Relaxed structures from a DFT study of the etch step (*Ge)2(*GeH)GeH + N2O(g) → (*Ge)(*GeH)GeH-O-*Ge + N2(g) (N2O inserting O into the Ge-Ge back bond) on Ge(100)-(2×1), with one H on each dimer atom

They can include metastable forms and reference structures, such as a clean host or a free molecule. Learned potentials proposed many of the starting structures, and made any amorphous part.

A slab (Ge56H24N2O), relaxed in r2SCAN+rVV10 with the first 32 atoms held:
83
Lattice="11.3135 0 0 0 11.3135 0 0 0 25" pbc="T T F"
H 3.677 0.849 6.007
H 9.331 0.846 6
H 4.808 1.98 6.007
H 10.467 1.982 6
H 0.846 3.674 6
H 6.505 3.677 6.007
H 1.982 4.811 6
H 7.637 4.808 6.007
H 3.674 6.503 6
H 9.334 6.505 6.007
H 4.811 7.639 6
H 10.465 7.637 6.007
H 0.849 9.334 6.007
H 6.503 9.331 6
H 1.98 10.465 6.007
H 7.639 10.467 6
Ge 2.828 0 6.937
Ge 8.485 0 6.937
Ge 0 2.828 6.937
Ge 5.657 2.828 6.937
Ge 2.828 5.657 6.937
Ge 8.485 5.657 6.937
Ge 0 8.485 6.937
Ge 5.657 8.485 6.937
Ge 1.414 1.414 8.352
Ge 7.071 1.414 8.352
Ge 4.243 4.243 8.352
Ge 9.899 4.243 8.352
Ge 1.414 7.071 8.352
Ge 7.071 7.071 8.352
Ge 4.243 9.899 8.352
Ge 9.899 9.899 8.352
Ge 11.291 0.022 9.758
Ge 8.507 2.806 9.757
Ge 2.807 2.851 9.758
Ge 0.022 5.635 9.757
Ge 5.635 5.68 9.758
Ge 2.851 8.463 9.758
Ge 8.462 8.507 9.758
Ge 5.679 11.29 9.758
Ge 4.242 1.413 11.082
Ge 7.071 4.243 11.083
Ge 9.899 7.07 11.082
Ge 1.415 9.9 11.082
Ge 9.899 1.414 11.253
Ge 1.415 4.243 11.253
Ge 4.245 7.074 11.255
Ge 7.068 9.897 11.255
Ge 2.829 -0.001 12.446
Ge 5.657 2.827 12.442
Ge 8.484 5.657 12.445
Ge 0.001 8.485 12.442
Ge 0.001 2.828 12.711
Ge 2.83 5.66 12.711
Ge 5.655 8.487 12.723
Ge 8.482 11.312 12.711
Ge 1.496 1.332 14
Ge 6.986 1.494 14.001
Ge 4.325 4.16 13.997
Ge 9.818 4.324 13.998
Ge 7.156 6.987 14.007
Ge 1.334 7.156 14.001
Ge 9.982 9.818 13.996
Ge 4.157 9.985 14.01
Ge 5.122 0.536 15.264
Ge 3.358 2.3 15.258
Ge 7.958 3.354 15.257
Ge 6.193 5.116 15.255
Ge 10.787 6.185 15.258
Ge 9.026 7.951 15.255
Ge 2.291 9.02 15.264
Ge 0.528 10.784 15.258
H 5.498 0.175 16.711
H 2.979 2.683 16.699
H 8.333 2.979 16.7
H 5.812 5.47 16.705
H 11.162 5.81 16.702
H 8.672 8.334 16.704
O 5.643 8.482 16.705
H 2.652 8.644 16.711
H 0.145 11.163 16.699
N 6.048 8.091 17.743
N 6.439 7.716 18.729

A slab (Ge56H24O), relaxed in r2SCAN+rVV10 with the first 32 atoms held:
81
Lattice="11.3135 0 0 0 11.3135 0 0 0 25" pbc="T T F"
H 3.677 0.849 6.007
H 9.331 0.846 6
H 4.808 1.98 6.007
H 10.467 1.982 6
H 0.846 3.674 6
H 6.505 3.677 6.007
H 1.982 4.811 6
H 7.637 4.808 6.007
H 3.674 6.503 6
H 9.334 6.505 6.007
H 4.811 7.639 6
H 10.465 7.637 6.007
H 0.849 9.334 6.007
H 6.503 9.331 6
H 1.98 10.465 6.007
H 7.639 10.467 6
Ge 2.828 0 6.937
Ge 8.485 0 6.937
Ge 0 2.828 6.937
Ge 5.657 2.828 6.937
Ge 2.828 5.657 6.937
Ge 8.485 5.657 6.937
Ge 0 8.485 6.937
Ge 5.657 8.485 6.937
Ge 1.414 1.414 8.352
Ge 7.071 1.414 8.352
Ge 4.243 4.243 8.352
Ge 9.899 4.243 8.352
Ge 1.414 7.071 8.352
Ge 7.071 7.071 8.352
Ge 4.243 9.899 8.352
Ge 9.899 9.899 8.352
Ge 0.016 5.637 9.743
Ge 11.288 0.023 9.756
Ge 2.815 2.846 9.757
Ge 8.502 2.806 9.759
Ge 5.636 5.677 9.759
Ge 2.858 8.455 9.754
Ge 8.459 8.51 9.76
Ge 5.673 11.304 9.773
Ge 4.261 1.45 11.123
Ge 7.082 4.256 11.091
Ge 9.908 7.075 11.073
Ge 1.425 9.898 11.063
Ge 1.399 4.234 11.22
Ge 9.885 1.408 11.253
Ge 4.241 7.056 11.259
Ge 7.062 9.895 11.265
Ge 8.52 5.649 12.441
Ge 0.003 8.498 12.427
Ge 2.842 11.296 12.431
Ge 5.676 2.89 12.51
Ge 8.465 0.009 12.73
Ge 0.009 2.812 12.69
Ge 2.779 5.654 12.682
Ge 5.658 8.463 12.728
Ge 1.449 1.258 13.967
Ge 6.98 1.518 14.048
Ge 4.119 4.076 14.018
Ge 9.861 4.314 13.991
Ge 7.219 6.998 13.989
Ge 1.329 7.165 13.981
Ge 9.984 9.82 13.985
Ge 4.165 9.971 14.005
Ge 9.06 7.966 15.24
Ge 5.1 0.524 15.279
Ge 3.252 2.192 15.267
Ge 8.067 3.318 15.312
Ge 10.808 6.189 15.251
Ge 2.299 9.004 15.259
Ge 0.515 10.745 15.257
O 4.842 4.942 15.413
Ge 6.574 5.295 15.607
H 5.471 0.141 16.721
H 2.88 2.632 16.689
H 8.57 2.855 16.691
H 11.193 5.812 16.691
H 8.655 8.334 16.677
H 2.671 8.613 16.698
H 0.143 11.161 16.689
H 6.682 5.818 17.05

A slab (Ge56H24O), relaxed in r2SCAN+rVV10 with the first 32 atoms held:
81
Lattice="11.3135 0 0 0 11.3135 0 0 0 25" pbc="T T F"
H 3.677 0.849 6.007
H 9.331 0.846 6
H 4.808 1.98 6.007
H 10.467 1.982 6
H 0.846 3.674 6
H 6.505 3.677 6.007
H 1.982 4.811 6
H 7.637 4.808 6.007
H 3.674 6.503 6
H 9.334 6.505 6.007
H 4.811 7.639 6
H 10.465 7.637 6.007
H 0.849 9.334 6.007
H 6.503 9.331 6
H 1.98 10.465 6.007
H 7.639 10.467 6
Ge 2.828 0 6.937
Ge 8.485 0 6.937
Ge 0 2.828 6.937
Ge 5.657 2.828 6.937
Ge 2.828 5.657 6.937
Ge 8.485 5.657 6.937
Ge 0 8.485 6.937
Ge 5.657 8.485 6.937
Ge 1.414 1.414 8.352
Ge 7.071 1.414 8.352
Ge 4.243 4.243 8.352
Ge 9.899 4.243 8.352
Ge 1.414 7.071 8.352
Ge 7.071 7.071 8.352
Ge 4.243 9.899 8.352
Ge 9.899 9.899 8.352
Ge 5.677 11.297 9.743
Ge 11.29 0.025 9.756
Ge 8.507 2.811 9.759
Ge 2.803 2.854 9.76
Ge 0.01 5.64 9.773
Ge 5.637 5.677 9.759
Ge 2.859 8.455 9.754
Ge 8.467 8.498 9.757
Ge 4.238 1.406 11.072
Ge 7.058 4.231 11.09
Ge 9.864 7.052 11.123
Ge 1.415 9.889 11.063
Ge 7.079 9.914 11.22
Ge 9.905 1.429 11.253
Ge 1.418 4.251 11.265
Ge 4.257 7.073 11.258
Ge 5.664 2.794 12.44
Ge 0.017 8.471 12.43
Ge 2.816 11.31 12.427
Ge 8.424 5.637 12.509
Ge 11.305 2.848 12.73
Ge 2.85 5.655 12.727
Ge 5.659 8.534 12.683
Ge 8.502 11.304 12.689
Ge 1.494 1.33 13.984
Ge 6.999 1.452 13.99
Ge 4.316 4.096 13.989
Ge 9.794 4.333 14.048
Ge 1.342 7.149 14.004
Ge 7.238 7.194 14.017
Ge 10.056 9.866 13.966
Ge 4.148 9.984 13.981
Ge 3.348 2.253 15.24
Ge 5.124 0.505 15.251
Ge 7.995 3.245 15.311
Ge 10.789 6.214 15.278
Ge 9.121 8.063 15.265
Ge 2.309 9.014 15.259
Ge 0.569 10.799 15.256
O 6.378 6.468 15.415
Ge 6.019 4.738 15.608
H 5.501 0.121 16.692
H 2.981 2.658 16.677
H 8.46 2.743 16.69
H 11.171 5.844 16.721
H 8.68 8.435 16.687
H 2.7 8.643 16.698
H 0.152 11.171 16.688
H 5.495 4.63 17.051
